Relaxed structures from a DFT study of one added water molecule (whole or as two hydroxyls) in amorphous In-Ga-Zn oxide (In:Ga:Zn = 2:3:1)

They can include metastable forms and reference structures, such as a clean host or a free molecule. Learned potentials proposed many of the starting structures, and made any amorphous part.

A periodic cell (Ga36H2In24O103Zn12), relaxed in r2SCAN:
177
Lattice="12.9229 0 0 0 12.9229 0 0 0 12.9229" pbc="T T T"
Zn 12.567 3.521 0.067
O 3.57 2.419 0.163
Ga 2.836 4.141 0.228
Zn 6.351 4.61 0.38
O 1.12 4.686 0.466
O 1.885 7.734 0.525
O 8.529 2.917 0.635
Zn 1.006 11.322 0.631
Ga 9.52 4.459 0.757
O 8.126 5.741 0.767
Zn 10.555 12.133 0.764
Ga 11.884 8.765 0.902
O 6.323 1.217 1.046
O 5.634 11.081 1.133
O 1.088 0.279 1.223
O 4.518 8.502 1.219
O 10.061 8.883 1.15
Ga 2.861 9.159 1.153
O 3.757 12.764 1.236
O 11.755 2.26 1.339
Ga 7.059 12.379 1.299
Ga 2.652 1.249 1.365
Zn 4.76 6.673 1.396
O 8.866 0.091 1.555
O 3.619 5.17 1.585
In 1.096 6.25 1.816
In 6.393 9.214 1.762
O 12.834 10.145 1.804
Ga 7.303 2.486 1.93
O 12.169 7.209 1.898
O 6.146 3.908 2.134
Ga 12.594 0.869 2.16
O 2.513 2.667 2.539
O 11.369 12.415 2.544
O 9.849 4.508 2.605
O 8.119 10.061 2.625
O 2.781 10.318 2.605
Zn 7.803 6.045 2.732
O 6.319 7.272 2.696
Zn 11.337 3.195 2.921
O 12.779 4.586 2.935
Ga 9.54 8.97 2.899
In 4.458 11.599 2.923
In 4.18 3.818 3.129
O 6.563 12.457 3.182
In 11.129 6.122 3.3
In 9.558 0.342 3.495
O 2 7.178 3.489
O 9.286 7.205 3.516
Ga 12.29 10.713 3.527
O 7.93 1.992 3.607
O 0.355 1.698 3.671
Ga 1.096 3.428 3.708
O 5.668 9.946 3.903
Zn 2.287 9.146 3.991
O 10.791 9.738 4.058
Zn 7.366 10.909 4.217
O 4.221 0.307 4.275
O 10.568 2.009 4.382
O 4.731 5.859 4.403
In 6.167 1.078 4.536
O 2.506 4.371 4.494
O 7.529 5.149 4.575
In 5.491 7.965 4.55
O 5.378 3.031 4.689
In 8.967 3.463 4.713
Ga 2.941 6.224 4.737
O 0.587 9.656 4.82
O 12.553 12.057 4.827
O 12.217 6.43 4.991
O 8.755 12.085 4.981
Ga 5.898 4.677 5.326
O 10.113 5.087 5.314
O 3.577 8.371 5.307
In 12.444 1.264 5.507
O 0.082 3.497 5.569
In 8.636 6.688 5.629
O 8.645 8.785 5.71
In 0.496 7.73 5.929
O 2.762 11.069 5.935
Ga 0.938 11.354 5.948
In 3.289 0.507 6.04
Ga 11.825 4.933 6.119
In 10.515 9.581 6.176
O 6.517 7.508 6.338
O 2.159 6.226 6.389
O 1.287 0.393 6.507
O 6.676 0.479 6.482
O 8.145 3.142 6.663
O 3.225 2.555 6.83
In 1.739 4.086 6.774
Ga 3.282 9.484 6.797
Ga 8.484 12.182 6.808
O 7.102 10.825 7.035
O 5.492 4.922 7.064
O 11.951 8.513 7.185
Ga 7.508 8.984 7.303
O 10.021 11.227 7.334
O 11.664 1.103 7.42
O 12.905 5.696 7.43
O 10.94 3.854 7.485
O 1.719 8.645 7.477
O 0.02 11.033 7.555
Ga 7.315 1.776 7.661
O 8.61 5.968 7.65
Ga 9.176 4.224 7.795
Ga 5.596 11.699 7.767
Ga 5.688 6.557 7.936
O 4.599 10.103 7.946
O 4.176 12.917 7.851
O 8.72 0.646 8.095
O 4.074 7.475 8.14
In 4.396 3.519 8.349
Ga 2.375 6.765 8.251
O 9.112 8.922 8.299
Ga 12.174 12.505 8.324
Zn 1.967 1.196 8.359
O 0.865 2.798 8.362
Ga 11.969 2.711 8.49
Ga 0.13 9.397 8.505
O 2.656 4.845 8.637
O 6.24 2.61 8.857
O 6.652 7.97 8.864
Ga 9.914 10.515 9.127
Ga 12.488 5.964 9.168
O 0.719 0.061 9.447
In 8.818 7.178 9.419
O 6.134 12.423 9.371
O 3.39 2.021 9.627
O 8.993 3.716 9.555
O 5.39 5.336 9.592
O 1.044 7.04 9.613
In 4.823 8.903 9.644
O 10.867 12.23 9.607
Ga 9.717 0.768 9.703
O 11.491 9.59 9.663
Ga 4.422 0.408 9.796
O 10.935 6.684 9.779
O 1.368 9.789 9.91
O 11.1 2.014 9.988
O 12.464 4.33 9.987
In 1.661 3.642 10.233
In 7.047 4.06 10.227
O 8.52 10.868 10.277
Ga 1.52 11.537 10.457
O 3.268 12.041 10.555
Zn 10.604 4.012 10.664
O 7.921 5.917 10.843
Ga 7.319 12.253 10.802
O 8.323 0.938 10.876
O 3.64 7.657 10.863
Ga 11.176 8.195 10.852
Ga 4.42 5.991 11.061
O 5.454 10.151 11.204
In 12.528 0.825 11.319
O 9.384 8.166 11.289
O 3.132 4.728 11.427
In 1.624 8.261 11.398
O 5.315 0.372 11.536
O 0.787 2.464 11.732
H 11.339 11.059 11.749
H 5.983 9.589 11.813
O 0.345 11.863 11.815
O 6.078 3.354 11.899
O 12.479 8.271 12.113
O 10.798 0.546 12.342
Ga 7.559 6.935 12.309
In 8.844 9.933 12.279
In 4.261 11.559 12.42
O 10.857 4.432 12.496
O 5.654 6.237 12.492
O 10.856 10.639 12.483
Ga 5.267 1.854 12.563
O 2.509 10.292 12.649
O 7.675 11.7 12.564
Zn 9.116 1.321 12.658
O 7.219 8.648 12.8

A periodic cell (Ga36H2In24O103Zn12), relaxed in HSE06:
177
Lattice="12.9229 0 0 0 12.9229 0 0 0 12.9229" pbc="T T T"
Zn 12.579 3.532 0.076
O 3.575 2.414 0.172
Ga 2.844 4.133 0.221
Zn 6.385 4.6 0.357
O 1.14 4.689 0.482
O 1.866 7.757 0.512
O 8.539 2.925 0.641
Zn 1.021 11.338 0.647
Ga 9.532 4.462 0.759
O 8.141 5.746 0.757
Zn 10.564 12.153 0.769
Ga 11.909 8.752 0.92
O 6.335 1.228 1.034
Ga 2.873 9.16 1.141
O 5.637 11.078 1.139
O 4.522 8.495 1.191
O 10.094 8.897 1.155
O 1.115 0.283 1.273
Ga 7.051 12.388 1.296
O 3.775 12.759 1.251
Ga 2.679 1.245 1.39
O 11.795 2.267 1.355
Zn 4.776 6.669 1.379
O 8.861 0.091 1.563
O 3.641 5.158 1.565
In 1.112 6.257 1.809
In 6.379 9.21 1.761
O 12.831 10.152 1.813
Ga 7.311 2.49 1.929
O 12.186 7.193 1.898
O 6.15 3.906 2.111
Ga 12.61 0.874 2.183
O 2.545 2.66 2.561
O 9.878 4.52 2.596
O 8.11 10.03 2.616
O 2.804 10.287 2.617
O 11.371 12.437 2.554
Zn 7.811 6.072 2.728
O 6.312 7.278 2.706
Zn 11.357 3.2 2.93
O 12.802 4.585 2.943
Ga 9.549 8.97 2.887
In 4.46 11.587 2.923
In 4.193 3.839 3.119
O 6.557 12.47 3.173
In 11.144 6.122 3.297
O 2.053 7.161 3.447
In 9.555 0.351 3.496
O 9.308 7.208 3.513
Ga 12.295 10.711 3.534
O 7.937 2.008 3.604
O 0.361 1.717 3.691
Ga 1.121 3.434 3.701
O 5.661 9.938 3.893
Zn 2.266 9.118 3.996
O 10.783 9.757 4.052
Zn 7.362 10.916 4.181
O 4.24 0.265 4.309
O 10.57 2.008 4.378
O 4.727 5.865 4.414
In 6.162 1.091 4.518
O 2.524 4.368 4.496
O 7.543 5.157 4.577
In 5.477 7.97 4.551
O 5.393 3.046 4.66
In 8.983 3.469 4.712
Ga 2.934 6.231 4.747
O 0.577 9.638 4.835
O 12.585 12.059 4.818
O 12.248 6.425 4.963
O 8.768 12.065 4.961
Ga 5.904 4.688 5.316
O 10.133 5.091 5.303
O 3.565 8.35 5.324
In 12.468 1.262 5.512
O 0.106 3.512 5.591
In 8.652 6.679 5.625
O 8.645 8.757 5.727
In 0.435 7.721 5.991
O 2.748 11.036 5.983
Ga 0.935 11.336 5.957
In 3.304 0.46 6.061
Ga 11.848 4.946 6.115
In 10.475 9.629 6.147
O 6.498 7.514 6.33
O 6.764 0.532 6.425
O 2.132 6.196 6.389
O 1.308 0.389 6.512
O 8.186 3.176 6.658
In 1.794 4.045 6.741
O 3.261 2.527 6.821
Ga 3.247 9.438 6.825
Ga 8.426 12.207 6.781
O 7.056 10.816 7.031
O 5.496 4.915 7.056
O 11.9 8.586 7.174
Ga 7.489 8.969 7.297
O 9.944 11.225 7.326
O 11.691 1.117 7.412
O 12.841 5.818 7.425
O 10.962 3.873 7.481
O 1.673 8.62 7.505
Ga 7.349 1.811 7.631
O 8.648 5.991 7.641
O 0.008 11.059 7.562
Ga 9.206 4.25 7.794
Ga 5.564 11.607 7.839
O 4.23 12.891 7.841
Ga 5.657 6.553 7.919
O 4.544 10.054 8.001
O 8.718 0.657 8.091
O 4.038 7.447 8.146
In 4.409 3.497 8.341
Ga 2.348 6.725 8.251
O 9.057 8.927 8.327
Ga 12.184 12.532 8.339
Zn 1.96 1.198 8.366
O 0.878 2.808 8.35
Ga 11.982 2.731 8.485
Ga 0.084 9.434 8.511
O 2.658 4.81 8.612
O 6.264 2.628 8.826
O 6.616 7.949 8.854
Ga 9.882 10.52 9.11
Ga 12.462 5.984 9.176
In 8.816 7.181 9.418
O 6.122 12.381 9.406
O 0.719 0.063 9.464
O 8.991 3.743 9.548
O 3.407 1.997 9.603
O 5.375 5.316 9.585
O 10.856 12.232 9.584
Ga 9.719 0.774 9.681
O 1.062 6.977 9.652
In 4.814 8.851 9.672
O 11.45 9.593 9.665
Ga 4.417 0.388 9.801
O 10.926 6.707 9.808
O 12.45 4.329 9.943
O 1.316 9.784 9.935
O 11.105 2.011 9.967
In 1.651 3.659 10.213
In 7.043 4.071 10.207
O 8.52 10.871 10.289
Ga 1.517 11.531 10.483
O 3.266 12.022 10.552
Zn 10.607 3.999 10.662
O 7.901 5.931 10.822
Ga 7.337 12.256 10.805
O 8.342 0.929 10.873
O 3.626 7.626 10.873
Ga 11.148 8.22 10.876
Ga 4.42 5.966 11.06
O 5.42 10.105 11.225
In 12.534 0.842 11.322
O 9.357 8.163 11.305
O 3.127 4.705 11.416
In 1.605 8.231 11.387
O 5.29 0.377 11.543
O 0.774 2.491 11.699
H 11.223 11.109 11.706
H 5.959 9.563 11.834
O 0.365 11.906 11.837
O 6.1 3.343 11.879
O 12.465 8.287 12.116
Ga 7.575 6.941 12.301
In 8.819 9.937 12.277
O 10.818 0.576 12.354
In 4.269 11.559 12.423
O 10.859 4.422 12.492
O 5.662 6.223 12.479
O 10.799 10.675 12.46
Ga 5.271 1.861 12.559
O 7.66 11.703 12.564
Zn 9.119 1.323 12.656
O 2.521 10.32 12.668
O 7.222 8.643 12.816

A periodic cell (Ga36H2In24O103Zn12), relaxed in r2SCAN:
177
Lattice="12.9229 0 0 0 12.9229 0 0 0 12.9229" pbc="T T T"
Zn 12.561 3.437 0.002
O 7.513 8.456 0.053
O 3.58 2.378 0.192
Ga 2.857 4.108 0.234
Zn 6.23 4.509 0.444
O 1.122 4.59 0.487
H 10.885 7.034 0.462
O 1.809 7.761 0.586
O 8.61 2.635 0.687
Zn 1.276 11.368 0.655
Ga 9.504 4.211 0.794
O 8.063 5.472 0.798
Zn 10.438 11.54 0.933
Ga 12.27 8.879 1.023
O 6.284 1.124 1.054
O 5.724 10.98 1.085
O 11.613 2.204 1.228
O 4.596 8.397 1.239
Ga 2.953 9.081 1.187
O 3.759 12.661 1.165
O 1.115 0.286 1.274
O 10.544 9.601 1.254
Ga 7.064 12.303 1.269
Ga 2.704 1.191 1.418
Zn 4.818 6.581 1.499
O 3.61 5.126 1.614
O 8.858 12.761 1.615
In 1.126 6.189 1.842
O 12.119 7.183 1.791
In 6.476 9.135 1.794
Ga 7.289 2.382 1.92
O 0.235 10.219 1.93
Ga 12.486 0.797 2.012
O 6.083 3.752 2.155
O 2.543 2.565 2.639
O 9.862 4.432 2.626
O 2.923 10.27 2.601
O 11.374 12.336 2.607
Zn 7.93 6.016 2.724
O 6.395 7.178 2.708
O 8.184 10.003 2.668
Zn 11.377 3.093 2.915
O 12.773 4.587 2.899
Ga 9.712 9.072 2.874
In 4.512 11.584 2.914
In 4.164 3.777 3.201
O 6.542 12.38 3.185
In 11.175 6.058 3.316
O 9.419 7.253 3.343
In 9.574 0.284 3.514
O 0.155 1.795 3.522
O 1.96 7.185 3.522
O 7.933 1.929 3.6
Ga 12.386 10.734 3.592
Ga 1.09 3.426 3.709
O 5.725 9.871 3.888
Zn 2.385 9.25 4.076
O 4.196 0.357 4.219
O 10.875 9.773 4.153
Zn 7.406 10.855 4.254
O 10.534 1.965 4.412
O 2.477 4.408 4.448
O 4.739 5.815 4.41
In 6.18 1.042 4.494
In 5.538 7.901 4.537
O 7.553 5.153 4.581
O 5.4 3.011 4.75
In 8.963 3.42 4.721
Ga 2.949 6.242 4.762
O 0.63 9.64 4.811
O 12.727 12.089 4.826
O 12.239 6.377 5.024
O 8.678 12.156 5.055
O 10.109 5.074 5.309
O 3.631 8.264 5.308
In 12.493 1.221 5.434
Ga 5.922 4.661 5.368
O 0.088 3.461 5.568
In 8.66 6.688 5.626
O 8.674 8.776 5.637
In 0.538 7.756 5.839
O 2.855 10.925 5.781
In 3.418 0.852 6.02
Ga 1.103 11.411 5.969
Ga 11.801 4.894 6.158
In 10.556 9.484 6.284
O 1.412 0.466 6.427
O 2.121 6.213 6.411
O 6.551 7.537 6.351
O 6.282 0.551 6.516
O 8.067 3.117 6.655
O 3.283 2.792 6.81
Ga 3.37 9.44 6.785
In 1.654 4.131 6.871
Ga 8.648 12.074 6.895
O 7.142 10.891 7.001
O 5.524 4.996 7.096
O 12.03 8.408 7.203
O 11.66 0.922 7.334
Ga 7.499 9.039 7.254
O 10.891 3.711 7.448
O 1.788 8.622 7.426
O 10.232 11.238 7.396
O 12.846 5.566 7.529
O 0.143 10.967 7.508
O 8.69 5.969 7.646
Ga 5.545 11.851 7.641
Ga 7.164 1.741 7.652
Ga 9.14 4.178 7.783
O 3.899 12.88 7.848
O 4.7 10.151 7.871
O 8.664 0.667 8.002
Ga 5.729 6.622 7.962
O 4.102 7.527 8.163
O 9.165 8.972 8.156
Ga 2.376 6.821 8.255
Ga 12.018 12.266 8.261
Zn 1.855 1.074 8.358
Ga 11.909 2.479 8.356
O 0.787 2.748 8.391
In 4.377 3.649 8.424
Ga 0.242 9.323 8.505
O 2.604 4.905 8.713
O 6.234 2.722 8.869
O 6.716 8.035 8.866
O 6.07 12.782 9.161
Ga 12.48 6.043 9.252
Ga 9.883 10.411 9.33
In 8.897 7.252 9.37
O 0.599 12.874 9.408
Ga 9.649 0.745 9.618
O 3.3 2.076 9.6
O 9.014 3.768 9.566
O 5.417 5.39 9.637
O 1.006 7.198 9.57
In 4.83 8.984 9.646
O 11.637 9.644 9.624
Ga 4.316 0.477 9.728
O 10.812 12.223 9.691
O 1.561 9.808 9.833
O 10.948 6.848 9.879
O 8.242 11.206 9.874
O 11.079 1.955 9.952
O 12.539 4.5 10.222
In 1.583 3.573 10.273
In 7.09 4.112 10.261
Ga 1.549 11.541 10.406
Zn 10.692 3.885 10.609
O 3.284 12.091 10.576
Ga 7.159 12.635 10.689
O 8.005 6.032 10.839
O 9.407 8.966 10.802
O 8.39 1.115 10.877
O 3.661 7.682 10.883
Ga 11.176 8.373 10.981
Ga 4.394 6.007 11.086
O 5.634 10.206 11.074
In 12.388 0.563 11.319
O 3.143 4.694 11.439
In 1.69 8.386 11.412
O 5.364 0.4 11.451
In 7.7 9.961 11.552
O 0.626 2.29 11.666
O 6.117 3.312 11.904
O 0.496 11.774 11.864
O 12.577 8.646 12.132
H 10.613 6.053 12.256
In 4.388 11.456 12.329
Ga 7.532 6.751 12.426
O 7.636 11.888 12.395
O 10.796 4.37 12.474
O 5.651 6.164 12.525
O 10.378 6.974 12.545
Ga 5.274 1.821 12.568
O 2.664 10.185 12.639
O 10.829 12.901 12.556
Zn 9.219 0.967 12.743

A periodic cell (Ga36H2In24O103Zn12), relaxed in HSE06:
177
Lattice="12.9229 0 0 0 12.9229 0 0 0 12.9229" pbc="T T T"
Zn 12.57 3.45 0.013
O 7.488 8.449 0.044
O 3.587 2.38 0.186
Ga 2.861 4.109 0.234
Zn 6.241 4.492 0.431
O 1.135 4.601 0.511
H 10.95 7.017 0.46
O 1.819 7.769 0.567
O 8.621 2.642 0.712
Zn 1.29 11.383 0.672
Ga 9.499 4.225 0.8
O 8.056 5.479 0.792
Zn 10.452 11.574 0.941
O 6.301 1.126 1.029
Ga 12.263 8.897 1.02
O 5.723 10.982 1.084
O 4.595 8.398 1.24
Ga 2.958 9.086 1.18
O 3.767 12.665 1.164
O 1.13 0.297 1.303
O 11.654 2.212 1.253
O 10.548 9.625 1.262
Ga 7.06 12.306 1.261
Ga 2.719 1.197 1.418
Zn 4.824 6.585 1.497
O 3.637 5.113 1.6
O 8.851 12.764 1.623
In 1.129 6.213 1.833
O 12.135 7.198 1.792
In 6.467 9.136 1.787
Ga 7.289 2.373 1.925
O 0.225 10.231 1.935
Ga 12.51 0.811 2.05
O 6.074 3.73 2.139
O 2.56 2.568 2.638
O 9.879 4.458 2.622
O 2.933 10.265 2.601
O 11.373 12.366 2.621
Zn 7.945 6.051 2.722
O 6.393 7.191 2.717
O 8.172 9.983 2.665
Zn 11.383 3.113 2.922
O 12.782 4.602 2.916
Ga 9.713 9.081 2.87
In 4.51 11.589 2.902
In 4.168 3.783 3.192
O 6.522 12.402 3.173
In 11.189 6.076 3.312
O 9.443 7.263 3.326
In 9.571 0.297 3.514
O 1.98 7.179 3.498
O 0.179 1.807 3.554
O 7.925 1.935 3.611
Ga 12.387 10.727 3.602
Ga 1.102 3.441 3.707
O 5.715 9.875 3.876
Zn 2.389 9.275 4.099
O 10.861 9.794 4.158
Zn 7.391 10.877 4.218
O 4.203 0.334 4.253
O 10.533 1.97 4.399
O 2.489 4.41 4.441
O 4.737 5.826 4.409
In 6.172 1.047 4.502
In 5.533 7.914 4.534
O 7.559 5.154 4.585
O 5.402 3.02 4.735
In 8.966 3.419 4.724
Ga 2.945 6.247 4.756
O 0.613 9.618 4.812
O 12.757 12.092 4.814
O 12.219 6.39 5.032
O 8.675 12.158 5.039
O 10.108 5.063 5.32
O 3.631 8.254 5.313
In 12.511 1.218 5.44
Ga 5.915 4.673 5.354
O 0.093 3.473 5.583
In 8.662 6.657 5.647
O 8.693 8.722 5.66
O 2.83 10.875 5.791
In 0.521 7.755 5.856
In 3.408 0.859 6.025
Ga 1.1 11.406 5.978
Ga 11.804 4.899 6.163
O 6.537 7.539 6.34
In 10.541 9.485 6.276
O 1.419 0.457 6.441
O 2.107 6.214 6.401
O 6.332 0.545 6.507
O 8.099 3.115 6.657
O 3.274 2.793 6.801
Ga 3.361 9.407 6.806
In 1.653 4.135 6.871
Ga 8.623 12.072 6.879
O 7.131 10.871 6.994
O 5.524 4.993 7.087
O 12.018 8.435 7.196
O 11.678 0.929 7.328
Ga 7.495 9.018 7.252
O 1.765 8.609 7.444
O 10.194 11.219 7.381
O 10.901 3.728 7.468
O 12.843 5.586 7.531
O 0.13 10.982 7.511
Ga 7.184 1.747 7.639
Ga 5.549 11.828 7.646
O 8.695 5.966 7.658
Ga 9.15 4.181 7.792
O 3.934 12.874 7.817
Ga 5.705 6.622 7.943
O 4.681 10.138 7.89
O 8.664 0.656 8.003
O 4.081 7.522 8.159
O 9.141 8.96 8.174
Ga 2.359 6.811 8.255
Ga 12.03 12.286 8.276
Zn 1.847 1.085 8.372
Ga 11.909 2.484 8.358
O 0.785 2.757 8.395
In 4.375 3.637 8.406
Ga 0.216 9.344 8.503
O 2.605 4.89 8.699
O 6.235 2.728 8.841
O 6.694 8.018 8.851
O 6.065 12.754 9.169
Ga 12.476 6.044 9.257
Ga 9.871 10.405 9.31
In 8.898 7.247 9.379
O 0.597 12.876 9.424
Ga 9.649 0.728 9.616
O 3.308 2.056 9.575
O 8.997 3.776 9.571
O 5.396 5.375 9.63
O 1.022 7.163 9.598
In 4.844 8.969 9.648
O 11.612 9.639 9.622
Ga 4.318 0.457 9.715
O 10.804 12.212 9.668
O 11.075 1.943 9.941
O 10.949 6.856 9.877
O 1.514 9.809 9.851
O 8.246 11.191 9.888
In 7.071 4.118 10.242
O 12.53 4.496 10.21
In 1.571 3.589 10.265
Ga 1.547 11.54 10.424
Zn 10.683 3.871 10.613
O 3.287 12.074 10.562
Ga 7.159 12.619 10.689
O 7.976 6.041 10.828
O 9.394 8.941 10.814
O 8.392 1.091 10.873
O 3.662 7.68 10.874
Ga 11.167 8.374 10.986
Ga 4.38 5.999 11.076
O 5.637 10.187 11.077
In 12.4 0.584 11.336
O 5.355 0.391 11.447
O 3.123 4.69 11.434
In 1.684 8.377 11.406
In 7.701 9.953 11.555
O 0.622 2.311 11.654
O 6.131 3.299 11.887
O 0.515 11.812 11.882
O 12.57 8.659 12.132
H 10.64 6.03 12.273
In 4.396 11.45 12.321
Ga 7.502 6.746 12.418
O 7.628 11.872 12.394
O 10.831 0.001 12.541
O 10.788 4.356 12.477
O 5.636 6.147 12.517
Ga 5.277 1.817 12.555
O 10.427 6.952 12.559
O 2.673 10.198 12.643
Zn 9.211 0.975 12.74
